Relaxed surfaces of La2LiRuO6 (P21/c)

Miller indices refer to the conventional cell with roughly a = 5.5 Å, b = 5.6 Å, c = 9.6 Å, beta = 125.2°. A slab's termination, or an adsorbate's site, needn't be the most stable one. Unless it was free, the lattice is the bulk crystal's, which may come from another functional.

A (11-3) slab with OH added as an adsorbate (1 H, 16 La, 8 Li, 49 O and 8 Ru atoms, net moment 1 μB), relaxed in r2SCAN with the first 24 atoms held:
82
Lattice="7.917 0 0 -0.1363 11.1451 0 0 0 27.0203" pbc="T T F"
O 4.086 4.29 6.73
O 3.695 1.535 6.986
O 7.818 3.545 7.068
O 4.106 7.266 7.117
La 5.835 2.949 7.818
La 1.922 3.102 7.797
O 2.022 5.634 7.976
O 1.997 10.607 8.033
Ru 3.946 0.131 8.131
O 5.884 0.423 8.127
Ru 3.936 5.554 8.062
Li 0.015 5.351 8.174
Li 0.016 0.05 8.309
La 2.258 8.191 8.353
O 5.906 5.548 8.488
La 5.842 8.034 8.459
O 0.157 7.292 9.131
O 4.22 9.566 9.121
O 0.55 1.568 9.338
O 3.711 4.036 9.326
O 3.739 1.016 9.746
O 3.781 6.792 9.703
O 7.535 9.867 9.713
O 0.351 4.331 9.83
O 6.109 2.701 10.327
La 5.884 0.11 10.699
La 1.805 0.004 10.811
Ru 0.086 2.718 10.835
Li 4.026 2.755 10.845
Ru 0.006 8.265 10.829
O 1.911 8.703 10.802
La 6.14 5.337 10.95
La 2.247 5.354 10.929
O 6.032 7.818 10.9
Li 3.95 8.27 11.022
O 1.966 2.739 11.366
O 7.703 1.114 11.95
O 0.38 6.693 11.891
O 4.24 4.419 12.121
O 4.384 9.885 12.115
O 7.556 3.854 12.365
O 7.723 9.357 12.413
O 4.365 1.459 12.516
O 3.664 7.08 12.683
O 2.042 10.988 13.18
Li 0.072 5.433 13.548
La 1.787 8.353 13.591
La 5.828 8.419 13.614
Li -0.017 11.025 13.649
Ru 3.941 11.023 13.626
O 2.127 5.065 13.741
Ru 4.03 5.487 13.724
O 5.92 5.96 13.668
La 6.21 2.477 13.781
La 2.273 2.59 13.754
O 5.835 11.033 14.137
O 3.685 9.422 14.691
O 0.409 1.514 14.819
O 4.447 3.901 14.798
O 0.268 6.989 14.905
O 3.663 1.052 15.138
O 7.722 4.195 15.206
O 0.233 9.624 15.162
O 3.857 6.417 15.472
La 6.122 5.632 16.095
O 6.018 8.221 16.106
Li 4.139 2.597 16.159
La 1.746 5.514 16.195
O 6.135 2.208 16.291
O 2.052 3.129 16.315
Ru 0.153 2.59 16.41
Li 3.963 8.427 16.373
Ru 0.059 8.304 16.559
O 1.967 8.268 16.644
La 2.079 10.825 16.588
La 5.995 10.941 16.611
O -0.067 6.693 17.412
O 4.047 10.385 17.439
O 0.411 1.135 17.514
O 7.723 4.018 17.799
O 7.789 9.571 17.789
H 7.758 3.66 18.691

A (11-3) slab with O added as an adsorbate (16 La, 8 Li, 49 O and 8 Ru atoms), relaxed in r2SCAN with the first 24 atoms held:
81
Lattice="7.917 0 0 -0.1363 11.1451 0 0 0 27.0203" pbc="T T F"
O 4.086 4.29 6.73
O 3.695 1.535 6.986
O 7.818 3.545 7.068
O 4.106 7.266 7.117
La 5.835 2.949 7.818
La 1.922 3.102 7.797
O 2.022 5.634 7.976
O 1.997 10.607 8.033
Ru 3.946 0.131 8.131
O 5.884 0.423 8.127
Ru 3.936 5.554 8.062
Li 0.015 5.351 8.174
Li 0.016 0.05 8.309
La 2.258 8.191 8.353
O 5.906 5.548 8.488
La 5.842 8.034 8.459
O 0.157 7.292 9.131
O 4.22 9.566 9.121
O 0.55 1.568 9.338
O 3.711 4.036 9.326
O 3.739 1.016 9.746
O 3.781 6.792 9.703
O 7.535 9.867 9.713
O 0.351 4.331 9.83
O 6.111 2.703 10.327
La 5.881 0.105 10.711
La 1.798 0.002 10.805
Ru 0.085 2.715 10.84
Li 4.038 2.757 10.815
Ru 0.009 8.263 10.826
O 1.914 8.701 10.8
La 6.141 5.33 10.95
La 2.248 5.357 10.922
O 6.034 7.815 10.897
Li 3.952 8.276 11.022
O 1.972 2.726 11.357
O 0.377 6.685 11.872
O 7.693 1.115 11.953
O 4.234 4.373 12.113
O 4.424 9.875 12.154
O 7.559 3.851 12.38
O 7.724 9.362 12.413
O 4.397 1.462 12.551
O 3.669 7.054 12.661
O 2.074 10.987 13.137
Li 0.099 5.462 13.512
O 5.929 5.915 13.629
La 1.798 8.401 13.599
La 5.84 8.412 13.584
La 2.39 2.599 13.705
O 2.13 5.042 13.723
Ru 4.037 5.469 13.698
Li 0.005 10.992 13.693
Ru 3.956 11.019 13.681
La 6.201 2.492 13.795
O 5.841 11.048 14.216
O 0.436 1.606 14.728
O 3.689 9.425 14.734
O 4.415 3.865 14.81
O 0.254 6.972 14.807
O 3.587 1.008 15.161
O 0.329 9.728 15.206
O 7.748 4.195 15.394
O 3.89 6.443 15.401
O 6.049 8.194 16.043
La 6.115 5.695 16.075
La 1.784 5.551 16.169
Li 3.992 8.261 16.246
O 6.224 2.186 16.341
Li 4.181 2.433 16.286
Ru 0.237 2.473 16.351
O 2.034 3.138 16.486
O 2.019 8.108 16.538
Ru 0.102 8.195 16.454
La 6.147 10.826 16.727
La 2.123 10.632 16.773
O -0.063 6.48 17.394
O 0.466 1.024 17.46
O 4.184 9.877 17.685
O -0.022 9.458 17.793
O 4.268 0.196 17.919

A (11-3) slab with O2H added as an adsorbate (1 H, 16 La, 8 Li, 50 O and 8 Ru atoms, net moment 1 μB), relaxed in r2SCAN with the first 24 atoms held:
83
Lattice="7.917 0 0 -0.1363 11.1451 0 0 0 27.0203" pbc="T T F"
O 4.086 4.29 6.73
O 3.695 1.535 6.986
O 7.818 3.545 7.068
O 4.106 7.266 7.117
La 5.835 2.949 7.818
La 1.922 3.102 7.797
O 2.022 5.634 7.976
O 1.997 10.607 8.033
Ru 3.946 0.131 8.131
O 5.884 0.423 8.127
Ru 3.936 5.554 8.062
Li 0.015 5.351 8.174
Li 0.016 0.05 8.309
La 2.258 8.191 8.353
O 5.906 5.548 8.488
La 5.842 8.034 8.459
O 0.157 7.292 9.131
O 4.22 9.566 9.121
O 0.55 1.568 9.338
O 3.711 4.036 9.326
O 3.739 1.016 9.746
O 3.781 6.792 9.703
O 7.535 9.867 9.713
O 0.351 4.331 9.83
O 6.108 2.698 10.324
La 5.882 0.11 10.703
La 1.804 0.007 10.814
Ru 0.084 2.717 10.835
Li 4.027 2.755 10.849
Ru 0.006 8.266 10.829
O 1.911 8.707 10.804
La 6.143 5.338 10.949
La 2.246 5.351 10.927
O 6.031 7.82 10.9
Li 3.949 8.275 11.019
O 1.965 2.735 11.371
O 0.382 6.694 11.888
O 7.699 1.114 11.95
O 4.243 4.411 12.112
O 4.384 9.888 12.125
O 7.552 3.854 12.361
O 7.721 9.355 12.418
O 4.369 1.46 12.526
O 3.666 7.08 12.67
O 2.043 10.996 13.183
Li 0.08 5.425 13.545
O 5.924 5.951 13.646
La 1.787 8.356 13.586
La 5.821 8.415 13.61
Ru 3.942 11.028 13.64
O 2.132 5.064 13.722
Ru 4.033 5.486 13.707
Li -0.016 11.025 13.665
La 6.214 2.487 13.791
La 2.268 2.587 13.758
O 5.833 11.034 14.157
O 3.673 9.421 14.697
O 0.385 1.545 14.801
O 4.435 3.903 14.804
O 0.261 6.986 14.897
O 3.661 1.052 15.155
O 7.735 4.193 15.196
O 0.251 9.631 15.179
O 3.873 6.434 15.443
La 6.123 5.606 16.072
O 6.024 8.216 16.09
Li 4.144 2.593 16.183
La 1.78 5.525 16.184
O 6.142 2.254 16.342
O 2.034 3.119 16.336
Ru 0.166 2.575 16.428
Li 3.989 8.395 16.356
Ru 0.057 8.273 16.539
O 1.969 8.206 16.636
La 2.116 10.773 16.61
La 6.028 10.936 16.633
O 0.426 1.055 17.444
O 7.817 6.65 17.429
O 4.088 10.35 17.453
O -0.117 9.513 17.8
O 7.617 3.885 17.9
O 0.847 4.489 18.577
H 0.438 5.34 18.818

A (11-3) slab with O2H added as an adsorbate (1 H, 16 La, 8 Li, 50 O and 8 Ru atoms, net moment 1 μB), relaxed in r2SCAN with the first 24 atoms held:
83
Lattice="7.917 0 0 -0.1363 11.1451 0 0 0 27.0203" pbc="T T F"
O 4.086 4.29 6.73
O 3.695 1.535 6.986
O 7.818 3.545 7.068
O 4.106 7.266 7.117
La 5.835 2.949 7.818
La 1.922 3.102 7.797
O 2.022 5.634 7.976
O 1.997 10.607 8.033
Ru 3.946 0.131 8.131
O 5.884 0.423 8.127
Ru 3.936 5.554 8.062
Li 0.015 5.351 8.174
Li 0.016 0.05 8.309
La 2.258 8.191 8.353
O 5.906 5.548 8.488
La 5.842 8.034 8.459
O 0.157 7.292 9.131
O 4.22 9.566 9.121
O 0.55 1.568 9.338
O 3.711 4.036 9.326
O 3.739 1.016 9.746
O 3.781 6.792 9.703
O 7.535 9.867 9.713
O 0.351 4.331 9.83
O 6.109 2.701 10.322
La 5.884 0.116 10.699
La 1.803 0.006 10.816
Ru 0.085 2.717 10.836
Li 4.031 2.756 10.847
Ru 0.009 8.266 10.829
O 1.913 8.707 10.799
La 2.244 5.351 10.926
O 6.033 7.821 10.903
La 6.137 5.334 10.952
Li 3.942 8.275 11.014
O 1.965 2.732 11.37
O 7.7 1.113 11.947
O 0.383 6.695 11.891
O 4.231 4.404 12.11
O 4.387 9.888 12.117
O 7.55 3.853 12.367
O 7.733 9.359 12.417
O 4.386 1.462 12.526
O 3.647 7.07 12.657
O 2.056 11.009 13.188
Li 0.077 5.433 13.547
O 5.911 5.958 13.623
La 1.791 8.352 13.597
La 5.824 8.418 13.588
Ru 3.957 11.026 13.637
O 2.121 5.049 13.734
Ru 4.019 5.484 13.703
Li -0.009 11.022 13.67
La 6.225 2.485 13.802
La 2.298 2.577 13.757
O 5.849 11.026 14.148
O 3.685 9.419 14.687
O 0.39 1.558 14.792
O 4.451 3.908 14.803
O 0.259 6.989 14.89
O 3.698 1.047 15.159
O 0.267 9.643 15.19
O 7.724 4.206 15.261
O 3.845 6.44 15.425
La 6.087 5.66 16.059
O 6.028 8.215 16.081
Li 4.162 2.603 16.195
La 1.743 5.499 16.2
O 2.076 3.097 16.329
O 6.178 2.239 16.367
Ru 0.189 2.561 16.437
Li 3.991 8.411 16.367
Ru 0.07 8.264 16.54
O 1.977 8.198 16.624
La 2.131 10.769 16.598
La 6.038 10.917 16.627
O 0.448 1.025 17.432
O -0.071 6.638 17.428
O 4.099 10.31 17.441
O 7.79 9.494 17.805
O 0.216 3.875 17.972
O 6.819 4.368 18.381
H 7.117 5.173 18.837

A (11-3) slab with O2H added as an adsorbate (1 H, 16 La, 8 Li, 50 O and 8 Ru atoms, net moment 1 μB), relaxed in r2SCAN with the first 24 atoms held:
83
Lattice="7.917 0 0 -0.1363 11.1451 0 0 0 27.0203" pbc="T T F"
O 4.086 4.29 6.73
O 3.695 1.535 6.986
O 7.818 3.545 7.068
O 4.106 7.266 7.117
La 5.835 2.949 7.818
La 1.922 3.102 7.797
O 2.022 5.634 7.976
O 1.997 10.607 8.033
Ru 3.946 0.131 8.131
O 5.884 0.423 8.127
Ru 3.936 5.554 8.062
Li 0.015 5.351 8.174
Li 0.016 0.05 8.309
La 2.258 8.191 8.353
O 5.906 5.548 8.488
La 5.842 8.034 8.459
O 0.157 7.292 9.131
O 4.22 9.566 9.121
O 0.55 1.568 9.338
O 3.711 4.036 9.326
O 3.739 1.016 9.746
O 3.781 6.792 9.703
O 7.535 9.867 9.713
O 0.351 4.331 9.83
O 6.11 2.701 10.321
La 5.885 0.116 10.701
La 1.802 0.004 10.808
Ru 0.083 2.717 10.835
Li 4.031 2.756 10.844
Ru 0.008 8.264 10.828
O 1.913 8.705 10.8
La 2.246 5.354 10.923
O 6.033 7.82 10.903
La 6.137 5.335 10.952
Li 3.949 8.274 11.015
O 1.967 2.732 11.365
O 7.702 1.114 11.947
O 0.381 6.692 11.886
O 4.233 4.399 12.115
O 4.396 9.887 12.123
O 7.549 3.848 12.37
O 7.729 9.359 12.416
O 4.387 1.466 12.528
O 3.65 7.064 12.654
O 2.057 11.003 13.175
Li 0.07 5.429 13.55
O 5.913 5.957 13.623
La 1.796 8.356 13.587
La 5.831 8.42 13.593
Ru 3.956 11.029 13.637
La 2.286 2.579 13.735
O 2.124 5.046 13.737
Ru 4.026 5.483 13.703
Li -0.005 11.032 13.661
La 6.222 2.495 13.817
O 5.844 11.037 14.159
O 3.688 9.423 14.689
O 0.391 1.555 14.783
O 4.447 3.908 14.814
O 0.268 6.992 14.876
O 3.668 1.053 15.149
O 0.266 9.63 15.183
O 7.714 4.194 15.265
O 3.849 6.449 15.422
La 6.09 5.689 16.083
O 6.037 8.226 16.093
Li 4.12 2.589 16.172
La 1.752 5.52 16.182
O 6.151 2.205 16.435
Ru 0.215 2.553 16.437
O 2.068 3.118 16.362
Li 4.005 8.418 16.372
Ru 0.085 8.268 16.548
O 1.992 8.2 16.621
La 2.145 10.755 16.609
La 6.059 10.896 16.639
O 0.471 1.012 17.426
O -0.05 6.647 17.396
O 4.114 10.307 17.443
H 6.094 3.25 17.757
O -0.088 9.501 17.809
O -0.042 3.809 17.976
O 6.457 4.084 18.176

A (11-3) slab with O2H added as an adsorbate (1 H, 16 La, 8 Li, 50 O and 8 Ru atoms, net moment 1 μB), relaxed in r2SCAN with the first 24 atoms held:
83
Lattice="7.917 0 0 -0.1363 11.1451 0 0 0 27.0203" pbc="T T F"
O 4.086 4.29 6.73
O 3.695 1.535 6.986
O 7.818 3.545 7.068
O 4.106 7.266 7.117
La 5.835 2.949 7.818
La 1.922 3.102 7.797
O 2.022 5.634 7.976
O 1.997 10.607 8.033
Ru 3.946 0.131 8.131
O 5.884 0.423 8.127
Ru 3.936 5.554 8.062
Li 0.015 5.351 8.174
Li 0.016 0.05 8.309
La 2.258 8.191 8.353
O 5.906 5.548 8.488
La 5.842 8.034 8.459
O 0.157 7.292 9.131
O 4.22 9.566 9.121
O 0.55 1.568 9.338
O 3.711 4.036 9.326
O 3.739 1.016 9.746
O 3.781 6.792 9.703
O 7.535 9.867 9.713
O 0.351 4.331 9.83
O 6.109 2.701 10.323
La 5.884 0.114 10.7
La 1.803 0.006 10.814
Ru 0.085 2.717 10.836
Li 4.031 2.757 10.845
Ru 0.008 8.265 10.828
O 1.912 8.707 10.799
La 2.245 5.352 10.924
O 6.033 7.821 10.903
La 6.138 5.336 10.952
Li 3.945 8.275 11.016
O 1.965 2.732 11.37
O 7.7 1.114 11.948
O 0.382 6.695 11.889
O 4.233 4.403 12.112
O 4.389 9.886 12.12
O 7.55 3.854 12.367
O 7.732 9.358 12.417
O 4.385 1.461 12.527
O 3.647 7.069 12.656
O 2.056 11.007 13.187
Li 0.078 5.427 13.546
O 5.912 5.959 13.624
La 1.792 8.352 13.592
La 5.828 8.419 13.595
Ru 3.956 11.026 13.637
O 2.122 5.049 13.732
Ru 4.02 5.485 13.702
Li -0.009 11.026 13.664
La 6.224 2.488 13.8
La 2.297 2.579 13.754
O 5.848 11.026 14.15
O 3.683 9.42 14.691
O 0.393 1.556 14.79
O 4.45 3.909 14.804
O 0.264 6.99 14.888
O 3.695 1.049 15.158
O 0.261 9.636 15.186
O 7.723 4.205 15.253
O 3.846 6.442 15.427
La 6.087 5.656 16.059
O 6.026 8.213 16.085
Li 4.156 2.603 16.192
La 1.745 5.503 16.194
O 2.074 3.102 16.33
O 6.176 2.239 16.362
Ru 0.187 2.561 16.432
Li 3.993 8.413 16.363
Ru 0.07 8.269 16.543
O 1.976 8.207 16.635
La 2.13 10.771 16.6
La 6.037 10.921 16.628
O 0.442 1.026 17.43
O -0.072 6.644 17.417
O 4.097 10.323 17.447
O 7.792 9.501 17.806
O 0.203 3.88 17.963
O 6.792 4.348 18.375
H 7.078 5.107 18.906

A (11-3) slab (16 La, 8 Li, 48 O and 8 Ru atoms), relaxed in r2SCAN with the first 24 atoms held:
80
Lattice="7.917 0 0 -0.1363 11.1451 0 0 0 27.0203" pbc="T T F"
O 4.086 4.29 6.73
O 3.695 1.535 6.986
O 7.818 3.545 7.068
O 4.106 7.266 7.117
La 5.835 2.949 7.818
La 1.922 3.102 7.797
O 2.022 5.634 7.976
O 1.997 10.607 8.033
Ru 3.946 0.131 8.131
O 5.884 0.423 8.127
Ru 3.936 5.554 8.062
Li 0.015 5.351 8.174
Li 0.016 0.05 8.309
La 2.258 8.191 8.353
O 5.906 5.548 8.488
La 5.842 8.034 8.459
O 0.157 7.292 9.131
O 4.22 9.566 9.121
O 0.55 1.568 9.338
O 3.711 4.036 9.326
O 3.739 1.016 9.746
O 3.781 6.792 9.703
O 7.535 9.867 9.713
O 0.351 4.331 9.83
O 6.112 2.703 10.327
La 5.883 0.11 10.71
La 1.803 0.003 10.812
Ru 0.085 2.715 10.84
Li 4.039 2.758 10.826
Ru 0.008 8.264 10.826
O 1.913 8.704 10.798
La 6.137 5.33 10.949
La 2.249 5.357 10.922
O 6.031 7.819 10.899
Li 3.944 8.283 11.01
O 1.97 2.725 11.363
O 0.377 6.686 11.872
O 7.695 1.119 11.96
O 4.233 4.379 12.106
O 4.4 9.897 12.133
O 7.556 3.848 12.383
O 7.725 9.363 12.41
O 4.394 1.477 12.558
O 3.66 7.054 12.645
O 2.067 11.017 13.158
Li 0.096 5.455 13.506
O 5.923 5.924 13.619
La 1.789 8.385 13.601
La 5.819 8.414 13.569
La 2.373 2.592 13.713
O 2.126 5.037 13.719
Ru 4.03 5.477 13.692
Li 0 10.989 13.692
Ru 3.954 11.026 13.678
La 6.208 2.488 13.802
O 5.843 11.04 14.19
O 3.692 9.408 14.685
O 0.431 1.582 14.77
O 4.42 3.872 14.802
O 0.256 6.951 14.815
O 3.623 1.027 15.183
O 0.325 9.707 15.193
O 7.731 4.178 15.392
O 3.879 6.447 15.388
O 6.047 8.194 16.031
La 6.113 5.71 16.059
Li 4.192 2.538 16.203
La 1.778 5.551 16.165
Li 4.012 8.388 16.34
O 6.198 2.178 16.388
Ru 0.221 2.468 16.385
O 2.03 3.136 16.488
O 2.016 8.11 16.54
Ru 0.101 8.19 16.456
La 2.109 10.644 16.727
La 6.115 10.793 16.7
O -0.068 6.476 17.4
O 0.466 1.063 17.531
O 4.131 10.205 17.451
O -0.048 9.455 17.788
